Relaxed crystal structures

Zr2IrSn (P4/mmm), relaxed in r2SCAN:
{"group": "P4/mmm", "cell": {"a": 3.647, "c": 5.945}, "sites": [["Zr", "2g", 0, 0, 0.237], ["Ir", "1c", 0.5, 0.5, 0], ["Sn", "1d", 0.5, 0.5, 0.5]]}

Zr2IrSn (Fm-3m), relaxed in r2SCAN:
{"group": "Fm-3m", "cell": {"a": 6.843}, "sites": [["Zr", "8c", 0.25, 0.25, 0.25], ["Ir", "4a", 0, 0, 0], ["Sn", "4b", 0.5, 0.5, 0.5]]}

Zr2IrSn (Amm2), relaxed in r2SCAN:
{"group": "Amm2", "cell": {"a": 4.083, "b": 3.831, "c": 10.7}, "sites": [["Zr", "2a", 0, 0, 0.147], ["Zr", "2b", 0.5, 0, 0.8515], ["Ir", "2a", 0, 0, 0.3919], ["Sn", "2b", 0.5, 0, 0.5716]]}

Zr2IrSn (Pnma), relaxed in r2SCAN:
{"group": "Pnma", "cell": {"a": 7.137, "b": 6.958, "c": 7.083}, "sites": [["Zr", "8d", 0.1617, 0.003, 0.3267], ["Sn", "4c", -0.0054, 0.25, 0.9939], ["Ir", "4c", 0.8821, 0.25, 0.3888]]}

Zr2IrSn (P21/m), relaxed in r2SCAN:
{"group": "P2_1/m", "cell": {"a": 5.625, "b": 4.033, "c": 8.13, "beta": 109.73}, "sites": [["Zr", "2e", 0.6988, 0.25, 0.1463], ["Zr", "2e", 0.7537, 0.25, 0.735], ["Ir", "2e", 0.1904, 0.25, 0.0391], ["Sn", "2e", 0.1973, 0.25, 0.5406]]}

Zr2IrSn (P21/m), relaxed in r2SCAN:
{"group": "P2_1/m", "cell": {"a": 5.751, "b": 4.044, "c": 7.997, "beta": 113.33}, "sites": [["Zr", "2e", 0.188, 0.25, 0.9451], ["Zr", "2e", 0.2385, 0.25, 0.4036], ["Ir", "2e", 0.6789, 0.25, 0.7916], ["Sn", "2e", 0.6843, 0.25, 0.2914]]}

Zr2IrSn (Pmn21), relaxed in r2SCAN:
{"group": "Pmn2_1", "cell": {"a": 4.025, "b": 7.367, "c": 5.685}, "sites": [["Zr", "2a", 0, 0.9451, 0.125], ["Zr", "2a", 0, 0.3935, 0.3555], ["Ir", "2a", 0, 0.8065, 0.6566], ["Sn", "2a", 0, 0.3079, 0.8486]]}

Zr2IrSn (Pnma), relaxed in r2SCAN:
{"group": "Pnma", "cell": {"a": 10.511, "b": 3.998, "c": 8.112}, "sites": [["Zr", "4c", 0.0966, 0.25, 0.894], ["Zr", "4c", 0.123, 0.25, 0.3354], ["Ir", "4c", 0.8376, 0.25, 0.8872], ["Sn", "4c", 0.8467, 0.25, 0.3906]]}

Zr2IrSn (C2/m), relaxed in r2SCAN:
{"group": "C2/m", "cell": {"a": 13.844, "b": 3.68, "c": 8.657, "beta": 129.79}, "sites": [["Zr", "4i", 0.3485, 0, 0.9961], ["Zr", "4i", 0.3669, 0, 0.4572], ["Ir", "4i", 0.0895, 0, 0.7207], ["Sn", "4i", 0.0924, 0, 0.2266]]}

Zr2IrSn (P21/c), relaxed in r2SCAN:
{"group": "P2_1/c", "cell": {"a": 8.587, "b": 5.619, "c": 6.989, "beta": 89.02}, "sites": [["Zr", "4e", 0.0976, 0.1321, 0.1721], ["Zr", "4e", 0.6554, 0.1532, 0.1808], ["Ir", "4e", 0.1252, 0.6541, 0.0479], ["Sn", "4e", 0.6294, 0.6668, 0.0504]]}

Zr2IrSn (P-1), no spin, relaxed in r2SCAN:
{"group": "P-1", "cell": {"a": 7.107, "b": 7.179, "c": 7.197, "alpha": 75.13, "beta": 75.02, "gamma": 75.96}, "sites": [["Zr", "2i", 0.0083, 0.2421, 0.1897], ["Zr", "2i", 0.0741, 0.1962, 0.6754], ["Zr", "2i", 0.4644, 0.215, 0.8421], ["Zr", "2i", 0.4849, 0.8106, 0.6833], ["Ir", "2i", 0.2173, 0.9558, 0.987], ["Ir", "2i", 0.2288, 0.9576, 0.4202], ["Sn", "2i", 0.2654, 0.5412, 0.0757], ["Sn", "2i", 0.2786, 0.5418, 0.5203]]}

Zr2IrSn (P21/c), no spin, relaxed in r2SCAN:
{"group": "P2_1/a", "cell": {"a": 13.885, "b": 7.21, "c": 8.781, "beta": 129.96}, "sites": [["Zr", "4e", 0.6021, 0.3708, 1.0141], ["Zr", "4e", 0.5903, 0.8873, 0.9666], ["Zr", "4e", 0.6157, 0.38, 0.4272], ["Zr", "4e", 0.623, 0.8751, 0.4891], ["Ir", "4e", 0.845, 0.1587, 0.7317], ["Ir", "4e", 0.8354, 0.5968, 0.7149], ["Sn", "4e", 0.8441, 0.104, 0.2264], ["Sn", "4e", 0.8418, 0.6525, 0.2289]]}

Zr2IrSn (P-1), relaxed in r2SCAN:
{"group": "P-1", "cell": {"a": 7.103, "b": 7.176, "c": 7.205, "alpha": 75.14, "beta": 75.02, "gamma": 75.95}, "sites": [["Zr", "2i", 0.0086, 0.2422, 0.1895], ["Zr", "2i", 0.0738, 0.1964, 0.6756], ["Zr", "2i", 0.4647, 0.215, 0.8416], ["Zr", "2i", 0.4851, 0.8104, 0.6832], ["Ir", "2i", 0.2173, 0.9559, 0.9868], ["Ir", "2i", 0.2284, 0.9577, 0.4205], ["Sn", "2i", 0.2659, 0.5412, 0.0751], ["Sn", "2i", 0.2787, 0.5417, 0.5207]]}

Zr2IrSn (P-1), relaxed in r2SCAN:
{"group": "P-1", "cell": {"a": 7.105, "b": 7.317, "c": 10.067, "alpha": 80.55, "beta": 81.37, "gamma": 74.64}, "sites": [["Zr", "2i", 0.0117, 0.2162, 0.4431], ["Zr", "2i", 0.1718, 0.469, 0.1115], ["Zr", "2i", 0.1935, 0.8469, 0.2168], ["Zr", "2i", 0.3113, 0.1122, 0.9109], ["Zr", "2i", 0.4087, 0.5228, 0.78], ["Zr", "2i", 0.4657, 0.7645, 0.4688], ["Ir", "2i", 0.2047, 0.9683, 0.6511], ["Ir", "2i", 0.2617, 0.5182, 0.3925], ["Ir", "2i", 0.4554, 0.713, -0.0013], ["Sn", "2i", 0.0741, 0.8073, 0.9095], ["Sn", "2i", 0.1297, 0.3615, 0.6707], ["Sn", "2i", 0.4082, 0.1376, 0.2755]]}
